Relaxed structures: P63mc BeO(0001)A on R-3c LaAlO3(0001)

8 cells of BeO(0001)A on 2 of LaAlO3(0001), with [11-20] along [2-1-10]; the film is strained by −0.5% and −0.5% in the plane and +0.2% along its normal. The learned potential PET-MAD placed the film on the substrate, for up to three pairs of terminations. DFT then relaxed up to 6 Å on each side of the interface, with the rest of the substrate held and the rest of the film rigid, and the same atoms of each slab alone.

The interface (18 Al, 72 Be, 18 La and 126 O atoms), relaxed in r2SCAN+rVV10:
234
Lattice="-2.6748 4.6329 0 -8.0244 -4.6329 0 0 0 53.76" pbc="T T F"
O -5.95 2.6 6.891
La -5.327 -2.929 7.152
O -6.594 -0.942 7.315
O -9.304 -0.268 7.454
Al -8.057 -1.295 8.332
Al -5.385 3.041 8.429
O -2.523 -0.035 9.227
O -6.782 -2.535 9.289
O -9.333 -2.216 9.314
La -10.658 -0.005 9.309
O -4.114 2.171 9.284
O -4.148 -2.184 9.352
La -5.385 -0.006 9.395
O -7.773 -0.012 9.563
Al -2.652 1.532 10.282
Al -5.378 -3.07 10.475
La -8.071 -1.582 11.524
O -5.556 -1.486 11.477
O -3.944 0.643 11.467
O -1.303 0.866 11.507
O -2.798 3.088 11.468
La -2.634 -1.514 11.566
O -9.307 0.681 11.552
O -6.605 1.007 11.58
Al -5.362 0.017 12.597
Al 0 0.002 12.588
O -7.874 -3.089 13.687
La -5.35 -3.089 13.687
O -9.437 -0.902 13.687
O -4.087 -0.902 13.687
O -6.762 -0.642 13.687
O -1.413 -0.642 13.687
O -5.199 1.544 13.687
La -2.675 1.544 13.687
Al -8.024 -1.544 14.775
Al -2.675 -1.544 14.775
O -6.612 -2.186 15.864
O -8.175 0 15.864
La -5.35 0 15.864
O -2.825 0 15.864
La 0 0 15.864
O -6.612 2.186 15.864
O -1.262 2.186 15.864
O -3.937 2.447 15.864
Al -5.35 -3.089 16.953
Al -2.675 1.544 16.953
O -6.762 -3.73 18.042
La -8.024 -1.544 18.042
O -5.199 -1.544 18.042
La -2.675 -1.544 18.042
O -6.762 0.642 18.042
O -1.413 0.642 18.042
O -4.087 0.902 18.042
O -2.524 3.089 18.042
Al -5.35 0 19.131
Al 0 0 19.131
O -8.175 -3.089 20.22
La -5.35 -3.089 20.22
O -6.612 -0.902 20.22
O -9.287 -0.642 20.22
O -3.937 -0.642 20.22
O -5.5 1.544 20.22
La -2.675 1.544 20.22
O -3.937 3.73 20.22
Al -8.032 -1.531 21.315
Al -5.335 3.086 21.337
La -5.378 -0.013 22.315
La -7.989 -4.607 22.381
O -6.734 -2.347 22.438
O -9.413 -2.206 22.393
O -4.105 -2.135 22.45
O -7.937 0.046 22.36
O -2.437 -0.023 22.417
O -4.094 2.095 22.374
Al -2.635 1.504 23.49
Al -5.385 -3.061 23.585
O -6.612 0.827 24.437
O -2.894 3.066 24.428
O -3.853 0.515 24.546
O -9.382 0.647 24.514
La -8.052 -1.509 24.561
La -5.316 3.034 24.624
O -1.195 0.989 24.665
O -5.508 -1.542 24.82
Al -5.356 0.109 25.402
Al -2.644 4.448 25.548
O -9.368 -1.02 26.559
O -1.372 -0.648 26.637
O -5.162 1.279 26.646
La -2.686 1.54 26.999
Be -9.318 -0.762 28.213
Be -5.401 1.398 28.258
Be -3.977 3.851 28.284
Be -7.949 -3.165 28.736
Be -4.019 -0.879 28.724
Be -6.635 -0.821 28.661
O -7.995 -1.605 28.789
O -5.336 -1.578 28.807
O -9.379 0.67 28.799
O -6.621 0.665 28.831
O -4.009 0.664 28.804
O -1.281 0.73 28.801
O -5.317 3.007 28.772
O -2.655 3.096 28.769
Be -5.337 -1.665 30.424
Be -9.281 0.682 30.387
Be -6.665 0.736 30.4
Be -3.975 0.736 30.423
Be -1.35 0.707 30.434
Be -2.644 3.022 30.38
Be -8.02 -1.591 30.497
Be -5.288 2.998 30.454
O -8 -3.152 30.956
O -9.339 -0.844 30.991
O -6.667 -0.849 30.984
O -3.972 -0.849 30.955
O -7.995 1.466 30.999
O -5.311 1.481 30.993
O -2.652 1.488 30.982
O -3.985 3.797 30.976
Be -7.995 -3.158 32.619
Be -9.333 -0.841 32.619
Be -6.658 -0.841 32.619
Be -3.983 -0.841 32.619
Be -7.995 1.475 32.619
Be -5.321 1.475 32.619
Be -2.646 1.475 32.619
Be -3.983 3.792 32.619
O -7.995 -1.613 33.157
O -5.32 -1.613 33.157
O -9.332 0.704 33.157
O -6.658 0.704 33.157
O -3.983 0.704 33.157
O -1.308 0.704 33.157
O -5.32 3.02 33.157
O -2.645 3.02 33.157
Be -7.999 -1.612 34.809
Be -5.324 -1.612 34.809
Be -9.336 0.704 34.809
Be -6.661 0.704 34.809
Be -3.986 0.704 34.809
Be -1.312 0.704 34.809
Be -5.324 3.021 34.809
Be -2.649 3.021 34.809
O -7.999 -3.157 35.346
O -9.336 -0.841 35.346
O -6.662 -0.841 35.346
O -3.987 -0.841 35.346
O -7.999 1.476 35.346
O -5.324 1.476 35.346
O -2.65 1.476 35.346
O -3.987 3.792 35.346
Be -7.995 -3.158 36.996
Be -9.333 -0.841 36.996
Be -6.658 -0.841 36.996
Be -3.983 -0.841 36.996
Be -7.995 1.475 36.996
Be -5.321 1.475 36.996
Be -2.646 1.475 36.996
Be -3.983 3.792 36.996
O -7.995 -1.613 37.534
O -5.32 -1.613 37.534
O -9.332 0.704 37.534
O -6.658 0.704 37.534
O -3.983 0.704 37.534
O -1.308 0.704 37.534
O -5.32 3.02 37.534
O -2.645 3.02 37.534
Be -7.999 -1.612 39.186
Be -5.324 -1.612 39.186
Be -9.336 0.704 39.186
Be -6.661 0.704 39.186
Be -3.986 0.704 39.186
Be -1.312 0.704 39.186
Be -5.324 3.021 39.186
Be -2.649 3.021 39.186
O -7.999 -3.157 39.723
O -9.336 -0.841 39.723
O -6.662 -0.841 39.723
O -3.987 -0.841 39.723
O -7.999 1.476 39.723
O -5.324 1.476 39.723
O -2.65 1.476 39.723
O -3.987 3.792 39.723
Be -7.995 -3.158 41.373
Be -9.333 -0.841 41.373
Be -6.658 -0.841 41.373
Be -3.983 -0.841 41.373
Be -7.995 1.475 41.373
Be -5.321 1.475 41.373
Be -2.646 1.475 41.373
Be -3.983 3.792 41.373
O -7.995 -1.613 41.911
O -5.32 -1.613 41.911
O -9.332 0.704 41.911
O -6.658 0.704 41.911
O -3.983 0.704 41.911
O -1.308 0.704 41.911
O -5.32 3.02 41.911
O -2.645 3.02 41.911
Be -9.335 0.705 43.527
Be -3.985 0.705 43.527
Be -7.988 -1.607 43.562
Be -5.331 -1.606 43.562
Be -6.66 0.696 43.562
Be -1.31 0.696 43.562
Be -5.313 3.026 43.562
Be -2.656 3.027 43.562
O -7.998 -3.156 44.063
O -9.334 -0.841 44.064
O -3.985 -0.841 44.064
O -7.997 1.478 44.064
O -5.323 1.477 44.063
O -2.647 1.478 44.064
O -6.66 -0.838 44.188
O -3.986 3.794 44.188
Be -7.91 -3.209 45.673
Be -9.337 -0.738 45.676
Be -3.987 -0.738 45.676
Be -8.088 1.424 45.675
Be -5.235 1.424 45.673
Be -2.739 1.424 45.675
Be -6.661 -0.84 45.94
Be -3.986 3.793 45.94
O -9.337 0.704 46.174
O -3.987 0.704 46.174
O -8.077 -1.658 46.334
O -5.245 -1.657 46.332
O -6.661 0.795 46.331
O -1.312 0.795 46.331
O -5.402 2.975 46.334
O -2.57 2.975 46.332
Be -6.661 2.247 46.905
Be -1.311 2.247 46.905

The strained slab of P63mc BeO(0001)A alone (72 Be and 72 O atoms), relaxed in r2SCAN+rVV10:
144
Lattice="-2.6748 4.6329 0 -8.0244 -4.6329 0 0 0 32" pbc="T T F"
Be -7.994 -3.198 6.84
Be -9.368 -0.818 6.84
Be -6.62 -0.818 6.84
Be -4.019 -0.818 6.84
Be -5.319 1.435 6.841
Be -3.945 3.815 6.84
O -7.994 -1.611 7.002
O -5.319 -1.56 7.043
O -9.376 0.679 7.043
O -6.612 0.679 7.043
O -4.026 0.679 7.043
O -1.262 0.679 7.043
O -5.319 3.022 7.002
O -2.644 3.073 7.043
Be -5.32 -1.647 8.643
Be -9.3 0.724 8.643
Be -6.687 0.723 8.644
Be -3.951 0.723 8.643
Be -1.339 0.724 8.643
Be -2.644 2.985 8.643
Be -7.995 -1.611 8.754
Be -5.319 3.022 8.754
O -7.994 -3.149 9.225
O -9.326 -0.842 9.225
O -6.663 -0.843 9.225
O -3.976 -0.843 9.225
O -7.993 1.477 9.242
O -5.319 1.485 9.225
O -2.645 1.477 9.242
O -3.987 3.791 9.225
Be -7.994 -3.156 10.869
Be -9.331 -0.839 10.869
Be -6.657 -0.839 10.869
Be -3.982 -0.839 10.869
Be -7.994 1.477 10.869
Be -5.319 1.477 10.869
Be -2.644 1.477 10.869
Be -3.982 3.794 10.869
O -7.993 -1.611 11.407
O -5.319 -1.611 11.407
O -9.331 0.706 11.407
O -6.656 0.706 11.407
O -3.981 0.706 11.407
O -1.306 0.706 11.407
O -5.319 3.022 11.407
O -2.644 3.022 11.407
Be -7.997 -1.61 13.059
Be -5.322 -1.61 13.059
Be -9.335 0.706 13.059
Be -6.66 0.706 13.059
Be -3.985 0.706 13.059
Be -1.31 0.706 13.059
Be -5.322 3.023 13.059
Be -2.647 3.023 13.059
O -7.998 -3.155 13.596
O -9.335 -0.839 13.596
O -6.66 -0.839 13.596
O -3.985 -0.839 13.596
O -7.998 1.478 13.596
O -5.323 1.478 13.596
O -2.648 1.478 13.596
O -3.985 3.794 13.596
Be -7.994 -3.156 15.246
Be -9.331 -0.839 15.246
Be -6.657 -0.839 15.246
Be -3.982 -0.839 15.246
Be -7.994 1.477 15.246
Be -5.319 1.477 15.246
Be -2.644 1.477 15.246
Be -3.982 3.794 15.246
O -7.993 -1.611 15.784
O -5.319 -1.611 15.784
O -9.331 0.706 15.784
O -6.656 0.706 15.784
O -3.981 0.706 15.784
O -1.306 0.706 15.784
O -5.319 3.022 15.784
O -2.644 3.022 15.784
Be -7.997 -1.61 17.436
Be -5.322 -1.61 17.436
Be -9.335 0.706 17.436
Be -6.66 0.706 17.436
Be -3.985 0.706 17.436
Be -1.31 0.706 17.436
Be -5.322 3.023 17.436
Be -2.647 3.023 17.436
O -7.998 -3.155 17.973
O -9.335 -0.839 17.973
O -6.66 -0.839 17.973
O -3.985 -0.839 17.973
O -7.998 1.478 17.973
O -5.323 1.478 17.973
O -2.648 1.478 17.973
O -3.985 3.794 17.973
Be -7.994 -3.156 19.623
Be -9.331 -0.839 19.623
Be -6.657 -0.839 19.623
Be -3.982 -0.839 19.623
Be -7.994 1.477 19.623
Be -5.319 1.477 19.623
Be -2.644 1.477 19.623
Be -3.982 3.794 19.623
O -7.993 -1.611 20.161
O -5.319 -1.611 20.161
O -9.331 0.706 20.161
O -6.656 0.706 20.161
O -3.981 0.706 20.161
O -1.306 0.706 20.161
O -5.319 3.022 20.161
O -2.644 3.022 20.161
Be -7.987 -1.605 21.812
Be -5.33 -1.604 21.812
Be -9.333 0.707 21.777
Be -6.659 0.698 21.812
Be -3.983 0.707 21.777
Be -1.309 0.698 21.812
Be -5.312 3.028 21.812
Be -2.655 3.029 21.812
O -7.996 -3.154 22.312
O -9.333 -0.839 22.313
O -3.983 -0.839 22.313
O -7.995 1.48 22.314
O -5.322 1.479 22.312
O -2.646 1.48 22.314
O -6.659 -0.836 22.437
O -3.984 3.796 22.437
Be -7.909 -3.207 23.923
Be -9.335 -0.736 23.926
Be -3.986 -0.736 23.926
Be -8.087 1.426 23.925
Be -5.234 1.426 23.923
Be -2.737 1.426 23.925
Be -6.659 -0.838 24.19
Be -3.985 3.795 24.19
O -9.335 0.706 24.424
O -3.986 0.706 24.424
O -8.075 -1.656 24.584
O -5.243 -1.655 24.582
O -6.66 0.797 24.58
O -1.31 0.797 24.58
O -5.4 2.977 24.584
O -2.569 2.977 24.582
Be -6.659 2.249 25.155
Be -1.31 2.249 25.155
